Relaxed structures: amorphous SiO2/HfO2 with an oxide layer of 50% Gd and 50% Sr

Each slab has the added oxide between SiO2 below and HfO2 above. Learned potentials melted, quenched and relaxed it. DFT then relaxed only its middle, for up to 12 steps.

A slab (Gd4Hf24O106Si24Sr4), relaxed in r2SCAN:
162
Lattice="10.5 0 0 0 10.5 0 0 0 29" pbc="T T F"
O 0.8 4.905 5.196
O 2.121 7.28 5.18
O 0.813 2.128 5.541
O 3.674 9.359 5.485
O 4.831 1.484 5.59
O 10.127 7.461 5.551
O 3.021 3.514 5.657
Si 0.868 6.426 5.764
O 6.137 9.443 5.82
Si 1.425 3.586 5.944
O 0.05 10.174 5.954
Si 4.831 10.38 6.064
Si 3.241 7.932 6.152
Si 4.372 2.923 6.345
O 5.405 4.219 6.33
O 4.287 6.705 6.336
Si 9.913 8.779 6.505
O 6.742 6.724 6.573
Si 0.687 0.964 6.691
O 8.355 8.876 6.734
Si 6.857 8.357 6.816
Si 5.452 5.758 6.943
O 2.126 0.716 7.434
O 1.055 6.288 7.382
O 1.073 3.748 7.52
O 2.691 8.242 7.669
O 4.603 10.493 7.656
O 10.264 1.556 7.915
O 4.023 2.496 7.888
O 0.096 8.623 7.967
Si 3.498 0.993 8.286
Si 1.317 7.613 8.272
O 6.269 8.581 8.302
O 5.309 5.519 8.55
Si 0.381 2.865 8.674
O 1.558 2.451 9.731
O 9.746 3.535 9.686
O 1.336 7.306 9.844
O 3.424 0.701 9.855
Si 6.073 8.623 9.89
Si 5.62 5.782 10.087
O 5.241 7.326 10.4
O 7.591 8.648 10.463
O 7.111 5.546 10.642
O 5.248 9.799 10.614
O 4.47 4.831 10.667
Gd 8.937 6.977 11.024
Si 3.7 10.297 11.213
Si 1.732 2.267 11.348
Si 9.594 3.567 11.344
Si 1.731 7.684 11.419
O 2.839 8.912 11.434
O 2.146 0.794 11.913
O 0.272 2.624 11.961
O 5.239 2.764 11.986
O 8.25 2.836 12.015
O 2.7 3.404 11.97
Si 4.179 4.037 12
O 9.582 5.045 11.954
O 0.289 8.284 11.991
O 2.201 6.388 12.199
Sr 7.242 9.491 12.609
O 4.512 0.22 12.659
O 8.018 7.251 12.945
O 9.165 0.533 13.089
Sr 7.059 4.99 13.1
Si 5.12 1.65 13.152
Si 8.292 1.836 13.335
O 4.553 4.953 13.264
O 6.704 1.303 13.539
Gd 0.792 10.01 13.491
O 4.201 2.227 14.318
Gd 2.778 5.956 14.29
O 1.646 7.932 14.338
Sr 9.859 6.815 14.465
O 8.668 2.793 14.613
O 9.858 9.362 15.073
O 2.079 10.117 15.465
O 1.055 5.479 15.703
O 6.404 3.081 15.759
O 8.054 5.085 15.812
Si 2.133 8.54 15.785
Si 7.961 3.456 15.962
O 4.066 4.974 15.982
O 3.618 7.721 15.984
Sr 5.338 9.586 15.97
Hf 4.545 3.013 16.118
Si 8.981 9.321 16.392
O 7.762 10.413 16.422
O 8.583 7.739 16.514
O 4.36 1.083 16.702
O 1.25 7.897 16.99
O 8.402 2.833 17.392
O 6.033 7.575 17.421
Hf 4.397 6.309 17.466
Hf 0.882 5.987 17.576
Hf 7.721 6.279 17.609
O 9.639 9.759 17.873
O 6.047 5.143 17.985
O 0.89 3.207 18.131
O 9.513 5.414 18.102
O 4.279 3.107 18.207
O 2.662 5.485 18.232
O 2.755 9.971 18.174
O 5.946 10.081 18.22
Gd 0.933 0.91 18.258
Hf 7.816 0.808 18.378
Hf 4.306 0.933 18.651
O 6.283 1.864 19.152
O 4.171 7.537 19.187
O 9.455 1.637 19.26
Hf 9.64 3.655 19.3
O 7.882 7.485 19.3
O 0.723 7.447 19.384
O 2.61 1.739 19.46
Hf 2.51 3.735 19.459
Hf 5.946 3.792 19.519
Hf 5.99 8.582 19.456
Hf 2.468 8.639 19.579
Hf 9.614 8.591 19.649
O 7.803 4.465 19.96
O 7.843 9.966 19.983
O 0.76 4.637 20.104
O 4.273 4.675 20.142
O 0.755 9.927 20.05
O 4.331 9.909 20.141
O 2.533 3.481 21.674
O 6.03 3.483 21.676
O 9.532 3.478 21.678
O 2.533 8.729 21.69
O 6.031 8.73 21.691
O 9.532 8.727 21.689
O 2.533 0.755 21.878
O 6.035 0.755 21.88
O 9.533 0.75 21.883
O 2.532 6.007 21.875
O 6.038 6.007 21.88
O 9.535 6.005 21.876
Hf 0.783 4.893 22.16
Hf 4.284 4.895 22.16
Hf 7.785 4.893 22.164
Hf 0.784 10.141 22.174
Hf 4.283 10.143 22.174
Hf 7.782 10.141 22.176
Hf 2.534 2.232 23.26
Hf 6.034 2.231 23.261
Hf 9.534 2.227 23.262
Hf 2.534 7.474 23.27
Hf 6.035 7.476 23.271
Hf 9.535 7.473 23.27
O 0.786 3.522 23.631
O 4.28 3.523 23.631
O 7.779 3.52 23.633
O 0.784 8.768 23.645
O 4.282 8.769 23.645
O 7.779 8.767 23.647
O 0.784 1.083 23.692
O 4.284 1.084 23.691
O 7.784 1.082 23.695
O 0.783 6.327 23.691
O 4.283 6.328 23.689
O 7.789 6.327 23.694

A slab (Gd4Hf24O106Si24Sr4), relaxed in r2SCAN:
162
Lattice="10.5 0 0 0 10.5 0 0 0 29" pbc="T T F"
O 8.537 1.519 5.145
O 7.318 6.586 5.247
O 7.627 9.33 5.182
O 8.149 4.062 5.42
O 9.685 7.836 5.378
O 0.241 3.421 5.488
O 1.026 5.926 5.652
Si 9.214 2.897 5.805
O 5.529 4.662 5.792
Si 8.112 7.9 5.812
Si 7.677 0.293 5.876
O 2.837 4.144 6.04
Si 7.079 5.138 5.982
Si 0.442 7.311 6.23
O 6.146 0.677 6.31
Si 1.261 4.443 6.289
O 1.574 8.473 6.496
Si 4.309 4.074 6.718
O 4.557 2.524 7.03
O 8.451 0.153 7.294
O 9.367 2.627 7.402
O 7.882 7.853 7.433
Si 5.653 1.527 7.629
O 7.405 5.312 7.574
O 10.353 6.924 7.681
O 3.285 7.091 7.794
O 0.984 4.418 7.909
Si 2.449 8.462 7.88
Si 8.473 1.536 8.162
O 7.002 2.208 8.232
O 4.376 4.827 8.152
O 3.362 9.729 8.228
Si 7.291 6.694 8.422
O 5.745 7.101 8.57
O 2.176 1.916 8.668
Si 4.351 6.326 8.728
O 4.84 1.003 8.924
Si 3.25 0.65 9.13
Si 1.361 3.297 9.135
Si 0.032 7.693 9.113
O 1.491 8.357 9.192
O 9.469 8.851 9.45
O 8.941 0.962 9.594
O 7.905 6.367 9.833
O 10.412 3.074 9.897
O 4.119 6.389 10.337
O 10.484 6.569 10.287
O 2.256 3.954 10.35
Si 9.188 10.117 10.47
O 2.887 0.269 10.615
Si 9.06 6.22 10.925
O 7.775 9.719 11.213
Si 9.795 3.226 11.399
O 9.066 4.742 11.531
O 10.342 10.252 11.559
O 5.924 7.959 11.652
Si 4.648 6.941 11.784
Si 2.098 3.962 11.977
O 8.698 2.339 12.099
O 8.566 7.262 12.052
Si 7.379 8.46 12.171
Gd 1.87 9.743 12.177
O 0.612 3.346 12.373
O 3.339 7.758 12.422
O 2.06 5.477 12.509
O 3.148 3.018 12.736
Sr 6.846 4.11 12.789
O 5.041 5.799 12.826
Si 2.255 6.84 13.358
O 0.952 7.797 13.422
O 2.505 0.549 13.745
O 7.612 8.838 13.694
Sr 8.025 0.708 13.838
Si 3.059 2.062 14.11
O 7.451 5.847 14.438
Gd 9.159 7.141 14.443
O 4.576 2.022 14.652
O 7.363 2.915 14.702
Sr 10.246 3.286 14.827
O 2.873 6.605 14.832
Gd 5.436 6.312 15.101
O 1.991 2.588 15.197
O 0.143 5.618 15.271
O 9.584 0.983 15.675
O 5.724 8.362 15.751
O 6.472 0.556 15.944
Hf 5.954 2.59 15.991
O 4.984 4.422 16.133
Sr 1.506 0.294 16.189
O 10.124 8.08 16.212
Hf 1.325 6.92 16.28
Si 6.277 9.591 16.582
O 2.447 8.632 16.869
O 7.736 9.454 17.39
Hf 8.953 1.03 17.522
O 7.687 2.731 17.49
O 2.747 6.185 17.724
O 8.017 6.419 17.842
O 10.393 2.523 17.856
O 5.239 6.404 17.9
O 5.215 9.633 17.874
O 5.101 2.732 17.979
O 0.194 6.348 17.979
Gd 9.122 4.505 18.114
Hf 4.191 4.57 18.062
O 10.254 9.94 18.061
Hf 3.882 7.986 18.158
Hf 9.226 8.033 18.165
O 2.163 0.872 18.758
O 2.436 4.149 19.089
O 7.717 0.905 19.256
Hf 1.186 2.523 19.419
Hf 6.506 2.605 19.404
Hf 6.641 6.343 19.428
Hf 1.436 6.077 19.49
O 2.436 8.051 19.537
Hf 1.143 9.8 19.52
Hf 6.483 9.809 19.529
O 7.565 4.459 19.578
O 7.715 8.137 19.642
O 0.042 4.511 19.916
O 5.105 4.632 19.853
O 5.16 8.027 19.915
O 10.419 8.004 19.892
O 5.316 0.976 20.016
O 0.007 0.982 20.076
O 1.137 2.745 21.582
O 6.385 2.75 21.561
O 1.136 6.25 21.585
O 6.383 6.254 21.564
O 1.137 9.752 21.584
O 6.382 9.761 21.56
O 9.11 2.747 21.77
O 3.855 2.752 21.765
O 3.853 6.254 21.762
O 9.11 6.251 21.772
O 9.109 9.75 21.767
O 3.853 9.753 21.763
Hf 4.972 1.003 22.044
Hf 4.971 4.503 22.045
Hf 4.97 8.005 22.043
Hf 10.227 0.999 22.064
Hf 10.225 4.498 22.067
Hf 10.226 8.001 22.067
Hf 7.633 9.752 23.149
Hf 2.392 2.749 23.164
Hf 7.633 2.748 23.15
Hf 2.392 6.251 23.165
Hf 7.633 6.252 23.151
Hf 2.392 9.751 23.165
O 1.097 1.003 23.541
O 6.34 1.008 23.521
O 1.095 4.5 23.541
O 6.339 4.505 23.518
O 1.096 8.002 23.541
O 6.34 8.01 23.514
O 3.541 1 23.582
O 8.783 0.998 23.583
O 3.539 4.503 23.579
O 8.779 4.498 23.582
O 3.54 8.001 23.581
O 8.78 8.002 23.584

A slab (Gd4Hf24O106Si24Sr4), relaxed in r2SCAN:
162
Lattice="10.5 0 0 0 10.5 0 0 0 29" pbc="T T F"
O 0.289 7.352 5.223
O 8.168 8.371 5.222
O 7.539 0.433 5.382
O 8.546 5.795 5.431
O 2.95 8.216 5.428
O 5.524 9.154 5.353
O 7.878 3.098 5.757
Si 9.219 7.242 5.756
Si 7.068 9.426 5.823
O 3.415 0.221 6.084
O 10.325 4.081 6.128
Si 1.636 7.568 6.15
Si 4.06 9.236 6.083
O 9.895 1.526 6.15
Si 8.732 4.411 6.25
Si 8.265 1.59 6.259
O 1.94 2.366 6.277
Si 0.412 2.685 6.693
O 2.099 6.208 6.923
Si 2.875 1.327 7.128
O 1.203 8.597 7.339
O 9.375 7.399 7.374
O 7.112 9.356 7.455
O 4.313 8.902 7.634
O 6.296 6.682 7.679
O 7.849 1.303 7.838
O 4.19 2.051 7.774
O 8.316 4.594 7.794
Si 10.303 8.498 8.137
O 9.588 9.929 8.087
O 1.874 0.763 8.318
O 0.317 2.795 8.322
O 5.764 4.244 8.323
O 3.12 4.274 8.348
Si 5.129 7.657 8.342
Si 6.925 5.338 8.449
Si 2.657 5.803 8.397
Si 8.041 10.284 8.423
Si 4.426 3.384 8.676
O 3.954 6.67 8.853
Si 0.96 1.672 9.395
O 1.744 6.124 9.694
O 10.318 8.046 9.673
O 5.673 8.227 9.727
O 7.353 5.81 9.94
Sr 9.793 5.608 10.028
O 7.694 9.96 9.971
O 10.357 0.867 10.171
O 4.51 2.89 10.186
O 1.92 2.483 10.476
O 6.358 1.318 11.188
O 6.602 3.92 11.184
Si 2.447 6.39 11.184
Si 5.264 7.963 11.25
Si 5.554 2.703 11.422
O 3.748 7.361 11.413
Gd 10.034 9.569 11.358
Si 6.975 10.371 11.425
O 0.279 4.14 11.595
O 2.793 4.842 11.634
Si 7.055 5.451 11.678
Si 1.73 3.466 11.757
O 6.205 6.861 11.945
O 5.694 9.387 11.919
O 1.277 7.096 12.008
O 8.539 5.679 12.276
O 1.318 10.241 12.32
O 8.15 10.211 12.489
O 4.838 2.7 12.839
O 1.865 3.032 13.328
O 6.369 5.044 13.397
O 9.907 8.147 13.378
O 8.23 2.89 13.604
Si 0.823 7.419 13.58
Gd 10.07 4.396 13.687
Sr 3.99 4.698 13.795
Si 1.66 10.114 13.842
O 1.848 8.525 14.248
Si 7.211 3.962 14.312
O 0.895 6.024 14.338
Sr 7.826 7.499 14.279
O 2.932 0.496 14.356
Sr 5.268 1.014 14.585
O 0.446 0.281 14.826
Gd 8.865 1.256 15.07
O 8.203 4.978 15.151
Hf 1.933 2.06 15.304
O 7.256 10.025 15.26
O 0.144 3.027 15.38
O 6.532 3.076 15.545
O 3.638 3.119 15.564
O 8.741 8.174 16.867
O 2.166 0.441 16.951
O 5.402 8.192 16.971
O 5.295 0.284 17.064
O 8.897 0.333 17.116
O 8.926 2.93 17.066
O 5.4 5.197 17.06
O 1.949 5.394 17.102
O 2.141 8.201 17.082
Gd 0.251 9.38 17.088
O 1.847 2.922 17.237
Hf 7.375 4.293 17.163
Hf 7.16 9.451 17.208
O 9.073 5.442 17.341
Hf 3.573 4.186 17.371
Hf 0.157 4.107 17.477
Hf 3.744 9.314 17.515
O 6.947 2.703 18.463
Hf 8.855 1.601 18.642
O 3.869 2.649 18.61
Hf 5.467 6.735 18.576
Hf 1.938 6.792 18.601
Hf 8.877 6.93 18.626
Hf 5.435 1.424 18.701
Hf 1.887 1.482 18.674
O 0.175 7.859 18.725
O 7.123 7.952 18.797
O 0.106 2.665 18.904
O 3.774 7.902 18.946
O 0.274 0.163 19.018
O 7.182 0.167 19.04
O 7.156 5.41 19.002
O 3.645 0.115 19.12
O 0.349 5.331 19.111
O 3.697 5.396 19.07
O 1.948 1.295 20.733
O 5.444 1.292 20.732
O 8.947 1.29 20.732
O 1.94 6.543 20.727
O 5.447 6.54 20.729
O 8.949 6.54 20.729
O 1.945 4.016 20.923
O 5.447 4.015 20.923
O 8.947 4.012 20.919
O 1.947 9.268 20.924
O 5.446 9.265 20.921
O 8.947 9.264 20.92
Hf 0.195 5.134 21.211
Hf 3.696 5.132 21.211
Hf 7.198 5.131 21.212
Hf 0.197 10.385 21.215
Hf 3.697 10.385 21.215
Hf 7.197 10.382 21.214
Hf 1.946 2.549 22.316
Hf 5.446 2.547 22.314
Hf 8.947 2.548 22.314
Hf 1.945 7.797 22.312
Hf 5.446 7.797 22.311
Hf 8.947 7.796 22.312
O 0.197 1.257 22.687
O 3.697 1.258 22.688
O 7.196 1.256 22.683
O 0.194 3.699 22.741
O 3.696 3.699 22.741
O 7.198 3.698 22.742
O 0.196 6.506 22.685
O 3.692 6.507 22.679
O 7.198 6.506 22.681
O 0.195 8.948 22.741
O 3.697 8.947 22.741
O 7.195 8.947 22.74

A slab (Gd4Hf24O106Si24Sr4), relaxed in r2SCAN:
162
Lattice="10.5 0 0 0 10.5 0 0 0 29" pbc="T T F"
O 8.62 4.161 5.235
O 5.714 4.137 5.427
O 0.747 5.16 5.393
O 2.702 7.331 5.52
O 5.277 7.773 5.706
O 7.341 6.293 5.844
O 3.892 2.138 5.855
Si 7.195 4.681 5.905
O 3.81 9.864 6.032
Si 10.064 4.243 6.054
O 3.202 4.806 6.143
Si 2.022 5.938 6.109
Si 4.367 3.67 6.277
Si 3.845 8.242 6.274
O 0.061 2.708 6.403
O 7.486 8.92 6.492
Si 6.628 7.547 6.56
O 9.301 0.423 6.673
Si 3.911 0.792 6.813
Si 8.727 9.537 7.324
O 7.202 4.192 7.443
O 9.757 8.275 7.406
Si 9.943 1.676 7.528
O 9.688 4.899 7.506
O 1.394 6.51 7.492
O 2.667 0.768 7.823
O 5.21 1.019 7.808
O 4.679 3.568 7.867
O 3.847 7.892 7.878
O 6.277 7.185 8.127
Si 0.535 7.675 8.213
Si 8.517 4.153 8.363
O 8.979 2.593 8.479
O 1.433 8.998 8.456
O 0.371 0.977 8.659
Si 5.148 2.332 8.795
O 8.257 10.079 8.774
Si 1.675 0.043 8.86
Si 4.896 7.31 8.985
O 6.432 2.483 9.732
O 5.045 8.754 9.74
O 3.899 2.029 9.766
O 0.283 7.177 9.765
O 8.432 4.777 9.872
O 3.065 4.398 10.131
O 4.743 6.21 10.101
O 2.048 0.079 10.41
O 1.239 2.716 10.39
Si 8.36 9.884 10.407
Si 2.765 2.875 10.53
O 9.829 9.724 10.899
Si 3.594 5.576 11.024
O 7.943 0.883 11.102
Si 6.535 1.664 11.131
O 7.228 8.92 11.101
Si 5.63 9.232 11.14
O 5.465 0.406 11.294
Gd 10.393 1.374 11.34
Si 0.741 6.752 11.269
Si 9.043 4.617 11.424
O 2.4 6.58 11.391
O 0.013 5.337 11.514
O 9.086 3.102 11.878
O 3.389 2.57 12.089
Gd 3.128 0.084 12.265
O 6.086 2.722 12.3
O 4.408 4.95 12.341
O 4.647 8.706 12.268
O 8.148 5.481 12.544
O 0.477 7.717 12.562
Si 4.636 3.363 12.779
O 1.246 1.044 13
Sr 4.833 7.014 13.97
Si 8.382 5.744 14.146
Si 0.141 7.906 14.156
O 4.646 3.101 14.347
O 9.149 7.181 14.411
O 3.095 10.05 14.384
O 10.398 9.438 14.608
O 9.245 4.533 14.832
O 5.961 8.963 14.778
O 6.911 5.767 14.883
Gd 1.228 0.737 15.077
O 1.269 7.266 15.126
Sr 8.074 9.724 15.23
Sr 7.027 3.001 15.352
O 3.347 5.317 15.413
O 1.398 3.093 15.601
Hf 4.565 9.929 15.708
Hf 3.432 3.405 15.998
O 9.487 1.751 16.078
O 6.22 0.818 16.165
O 3.301 1.284 16.237
O 3.908 8.05 16.228
Hf 10.265 3.817 16.427
Hf 2.544 6.692 16.545
O 5.214 3.76 17.012
Gd 6.324 5.824 17.133
O 8.147 4.498 17.293
O 0.868 5.391 17.319
O 0.996 0.228 17.74
O 8.187 10.035 17.672
O 4.494 10.15 17.796
Hf 9.572 1.114 17.996
O 2.81 3.131 18.008
O 4.209 5.912 17.979
Hf 6.238 0.753 18.194
Hf 3.107 1.121 18.239
O 10.093 2.99 18.335
O 6.919 7.496 18.435
O 1.976 7.659 18.469
O 7.774 1.974 18.709
O 4.826 1.969 18.97
Hf 4.317 4.129 19.01
Sr 4.505 8.104 19.139
Hf 8.204 3.88 19.179
Hf 0.86 6.013 19.194
O 10.005 7.766 19.199
Hf 0.958 9.266 19.234
Hf 8.136 8.744 19.263
O 6.319 4.71 19.517
O 6.462 9.973 19.727
O 9.75 10.334 19.727
O 9.667 5.14 19.787
O 2.611 5.155 19.799
O 2.645 10.269 19.751
O 0.992 3.704 21.373
O 4.49 3.709 21.37
O 7.999 3.704 21.372
O 0.995 8.953 21.381
O 4.494 8.958 21.378
O 8.003 8.953 21.381
O 0.991 0.981 21.576
O 4.492 0.983 21.57
O 7.995 0.98 21.575
O 0.993 6.232 21.573
O 4.495 6.236 21.566
O 7.995 6.233 21.57
Hf 2.744 5.121 21.854
Hf 6.244 5.122 21.853
Hf 9.744 5.119 21.858
Hf 2.741 10.37 21.863
Hf 6.242 10.371 21.862
Hf 9.744 10.368 21.867
Hf 0.992 2.459 22.961
Hf 4.491 2.459 22.955
Hf 7.993 2.456 22.959
Hf 0.995 7.704 22.965
Hf 4.496 7.706 22.96
Hf 7.997 7.703 22.964
O 2.741 3.754 23.329
O 6.24 3.753 23.325
O 9.742 3.752 23.334
O 2.743 9.002 23.337
O 6.246 9.002 23.334
O 9.747 9 23.343
O 2.743 1.313 23.385
O 6.24 1.313 23.383
O 9.741 1.311 23.389
O 2.748 6.559 23.382
O 6.245 6.559 23.381
O 9.743 6.558 23.386

A slab (Gd4Hf24O106Si24Sr4), relaxed in r2SCAN:
162
Lattice="10.5 0 0 0 10.5 0 0 0 29" pbc="T T F"
O 6.755 5.609 5.211
O 3.919 6.022 5.202
O 9.316 6.219 5.219
O 10.026 8.776 5.218
O 8.464 3.611 5.386
O 1.366 6.71 5.384
O 8.96 0.891 5.6
Si 8.218 5.173 5.785
Si 10.4 7.28 5.786
O 2.693 2.35 5.898
Si 5.292 5.45 5.885
O 5.055 3.831 5.952
O 0.951 0.298 6.066
Si 9.948 10.167 6.068
Si 2.692 6.386 6.236
Si 8.991 2.382 6.305
O 4.995 1.237 6.593
Si 4.161 2.634 6.57
O 0.071 2.704 6.577
Si 1.38 1.749 6.664
O 3.12 7.67 7.13
O 5.299 9.043 7.204
O 2.547 5.173 7.329
O 5.401 6.365 7.252
O 8.339 5.241 7.404
O 10.437 7.407 7.416
O 9.418 9.768 7.566
Si 5.199 0.071 7.719
O 8.08 2.36 7.659
Si 4.609 7.704 7.787
O 3.86 3.095 8.092
O 1.715 1.569 8.227
O 6.625 0.3 8.426
Si 9.597 8.398 8.416
O 3.906 0.121 8.697
Si 3.162 4.442 8.657
O 8.208 7.57 8.685
Si 8.342 5.941 8.845
Si 7.662 1.47 8.976
Si 2.537 0.683 9.3
O 9.76 5.378 9.387
O 4.805 7.527 9.438
O 1.75 4.138 9.52
O 6.91 5.574 9.514
O 4.246 5.096 9.63
O 1.734 9.904 9.729
O 8.949 1.092 9.802
O 10.107 8.702 9.89
O 6.674 2.358 9.99
Si 5.473 6.074 10.04
Si 0.701 5.267 10.148
O 1.553 6.582 10.261
O 2.735 1.575 10.699
Gd 2.444 8.367 10.946
Sr 0.121 2.151 10.969
Si 6.34 2.157 11.547
O 9.21 6.972 11.544
Si 9.748 8.484 11.451
O 0.138 4.678 11.596
O 5.647 6.095 11.647
O 5.102 1.125 11.83
O 8.038 4.762 12.021
O 8.572 9.469 11.994
Si 3.489 1.022 12.082
O 5.813 3.526 12.245
O 0.632 8.735 12.266
O 3.232 9.936 12.298
O 7.564 1.468 12.371
Si 9.415 5.568 12.373
Si 6.525 5.001 12.594
Si 8.595 0.32 12.909
O 10.103 0.873 13.059
O 3.006 1.66 13.474
O 9.693 5.862 13.864
Gd 1.424 10.064 13.956
O 6.365 5.278 14.121
Sr 5.464 0.123 14.392
O 7.994 10.398 14.387
O 2.447 8.367 14.642
Sr 4.523 3.732 14.749
Sr 9.048 7.344 15.534
O 5.869 2.018 15.742
O 9.398 2.561 15.661
O 5.198 8.77 15.734
O 10.448 9.716 15.763
O 4.204 5.771 15.857
Hf 9.018 0.64 15.999
Hf 3.635 7.573 15.991
O 10.035 5.26 16.398
Si 9.168 3.904 16.558
O 7.642 4.074 17.126
O 7.544 0.382 17.317
O 2.025 7.416 17.467
O 7.464 7.364 17.503
Hf 5.961 2.072 17.693
O 4.773 3.698 17.729
Gd 5.936 5.65 17.651
O 2.001 0.492 17.778
O 4.763 0.497 17.797
O 10.005 0.568 17.843
O 1.899 3.862 17.841
O 4.598 7.447 17.879
O 10.091 7.518 17.875
Gd 6.039 9.135 17.853
O 9.881 3.487 17.994
Hf 0.814 5.719 18.049
Hf 0.792 9.242 18.035
Hf 0.934 2.131 18.389
O 7.498 2.178 19.201
Hf 8.579 7.362 19.235
Hf 3.489 0.397 19.347
Hf 3.491 3.902 19.32
Hf 8.636 0.405 19.365
Hf 8.52 3.912 19.441
O 7.496 5.6 19.435
Hf 3.373 7.403 19.409
O 2.251 9.114 19.412
O 2.244 5.708 19.486
O 7.622 9.163 19.483
O 2.32 2.149 19.749
O 4.738 5.586 19.747
O 10.042 5.594 19.659
O 10.128 9.303 19.72
O 4.799 2.142 19.78
O 4.74 9.183 19.819
O 10.046 2.057 19.902
O 3.649 0.391 21.435
O 8.899 0.396 21.433
O 3.653 3.892 21.436
O 8.902 3.897 21.434
O 3.655 7.397 21.438
O 8.906 7.389 21.436
O 0.924 0.391 21.629
O 6.173 0.392 21.632
O 0.928 3.892 21.631
O 6.178 3.893 21.63
O 0.933 7.391 21.629
O 6.18 7.39 21.631
Hf 5.059 2.142 21.919
Hf 10.31 2.142 21.916
Hf 5.063 5.641 21.92
Hf 10.312 5.642 21.92
Hf 5.061 9.14 21.92
Hf 10.312 9.139 21.916
Hf 2.395 0.39 23.018
Hf 7.644 0.392 23.017
Hf 2.395 3.889 23.019
Hf 7.647 3.892 23.019
Hf 2.398 7.39 23.021
Hf 7.649 7.39 23.02
O 1.246 2.139 23.445
O 3.686 2.141 23.388
O 6.496 2.143 23.446
O 8.937 2.144 23.385
O 1.249 5.641 23.449
O 3.69 5.639 23.389
O 6.5 5.641 23.448
O 8.941 5.641 23.391
O 1.248 9.139 23.445
O 3.69 9.142 23.393
O 6.499 9.14 23.446
O 8.939 9.143 23.384

A slab (Gd4Hf24O106Si24Sr4), relaxed in r2SCAN:
162
Lattice="10.5 0 0 0 10.5 0 0 0 29" pbc="T T F"
O 10.09 9.16 5.196
O 9.346 1.275 5.28
O 10.116 6.56 5.266
O 9.196 4.045 5.412
O 2.081 8.043 5.505
Si 0.441 7.893 5.777
O 7.469 5.895 5.946
Si 9.2 10.285 5.972
Si 9.087 5.543 6.057
O 4.703 9.292 6.096
O 7.614 9.796 6.068
Si 9.341 2.633 6.201
O 5.853 1.203 6.262
O 4.55 5.86 6.253
Si 3.198 8.731 6.578
Si 6.062 10.117 6.607
O 5.995 3.833 6.723
Si 6.083 5.442 6.719
O 0.166 2.857 7.103
Si 6.465 2.39 7.205
O 8.076 2.392 7.181
O 2.293 9.936 7.172
O 0.282 7.858 7.419
O 10.027 10.475 7.377
O 1.754 5.787 7.52
Si 3.392 6.002 7.454
O 9.614 5.577 7.634
O 3.493 7.612 7.73
Si 1.002 10.329 8.072
O 6.267 6.156 8.162
Si 0.398 6.431 8.229
O 6.15 9.936 8.224
O 3.85 4.76 8.424
Si 0.568 2.601 8.645
O 1.461 1.271 8.653
O 6.029 2.026 8.723
O 1.481 3.751 9.272
O 1.233 9.311 9.372
Si 6.288 0.578 9.452
O 9.72 2.455 9.528
Si 2.897 4.386 9.691
Si 6.549 6.05 9.716
O 0.227 6.484 9.8
O 7.095 4.552 10.042
O 7.74 0.782 10.2
O 7.601 7.112 10.377
O 3.731 3.289 10.537
O 5.152 6.175 10.532
O 5.194 0.244 10.6
O 2.501 5.683 10.56
O 3.718 8.268 10.57
Si 2.237 8.985 10.605
Si 8.951 1.749 10.775
Si 1.109 6.323 11.181
O 2.581 10.43 11.274
Si 7.238 4.186 11.605
Si 4.611 7.322 11.58
O 1.378 7.939 11.558
O 8.357 3.028 11.717
Si 4.127 0.096 11.848
O 9.962 1.093 11.791
Si 4.334 3.091 11.985
Si 7.541 7.186 12.038
O 5.868 3.531 12.203
O 0.514 5.464 12.344
O 6.012 7.731 12.31
O 7.58 5.534 12.472
O 4.18 1.593 12.554
O 3.692 6.594 12.711
O 8.522 8.108 12.856
Sr 10.445 9.62 12.937
O 4.322 9.491 12.957
O 3.492 3.905 13.123
Sr 10.301 3.435 13.404
Si 3.655 5.394 13.78
O 1.701 10.375 14.606
O 5.004 5.41 14.718
O 9.434 0.391 14.905
O 2.509 5.565 14.894
Sr 7.347 9.457 14.939
Gd 4.822 2.517 15.047
O 9.453 4.876 15.039
O 5.419 0.55 15.157
Gd 3.748 9.671 15.162
Gd 7.449 5.262 15.743
Hf 0.535 0.592 15.931
O 6.583 3.22 15.903
Gd 0.397 6.249 15.859
O 5.201 8.159 15.916
O 8.984 7.673 16.111
O 2.404 7.815 16.108
Hf 3.989 6.541 16.235
O 1.307 2.39 16.282
O 4.227 2.633 17.122
O 6.307 6.467 17.353
O 0.807 4.776 17.538
O 0.399 9.868 17.527
O 3.636 5.064 17.564
O 3.598 9.973 17.558
Hf 2.385 3.385 17.725
O 7.337 9.431 17.658
O 7.682 4.439 17.778
O 0.415 7.314 17.902
Hf 9.26 8.52 17.913
Hf 6.307 2.972 17.953
O 3.86 7.481 18.101
Hf 5.699 8.243 18.066
Hf 2.078 8.49 18.185
O 7.942 1.784 18.367
O 2.266 1.831 18.959
O 8.811 6.993 19.125
O 5.541 1.498 19.181
Hf 7.22 0.233 19.31
Hf 3.739 0.543 19.253
Hf 0.37 5.692 19.281
Hf 7.313 5.665 19.287
Sr 10.358 1.581 19.405
Hf 3.86 5.897 19.422
O 5.658 4.286 19.592
O 2.086 6.924 19.612
O 2.15 4.38 19.713
O 5.699 6.925 19.681
O 5.538 9.547 19.705
O 9.023 9.801 19.671
O 9.27 4.441 19.842
O 2.284 9.653 19.801
O 0.378 0.313 21.41
O 3.889 0.307 21.414
O 7.389 0.312 21.412
O 0.373 5.56 21.407
O 3.888 5.557 21.409
O 7.377 5.563 21.41
O 0.378 3.037 21.601
O 3.881 3.031 21.598
O 7.379 3.036 21.602
O 0.383 8.287 21.596
O 3.886 8.284 21.602
O 7.385 8.285 21.607
Hf 2.13 4.15 21.888
Hf 5.63 4.154 21.893
Hf 9.127 4.155 21.891
Hf 2.134 9.403 21.893
Hf 5.637 9.403 21.896
Hf 9.134 9.407 21.894
Hf 0.379 1.57 22.992
Hf 3.882 1.569 22.993
Hf 7.381 1.569 22.993
Hf 0.38 6.82 22.987
Hf 3.883 6.817 22.99
Hf 7.383 6.817 22.994
O 2.131 0.278 23.361
O 5.638 0.279 23.365
O 9.134 0.279 23.367
O 2.13 2.719 23.418
O 5.627 2.72 23.422
O 9.129 2.721 23.42
O 2.131 5.527 23.352
O 5.632 5.527 23.366
O 9.128 5.529 23.362
O 2.131 7.967 23.418
O 5.631 7.969 23.424
O 9.137 7.97 23.42
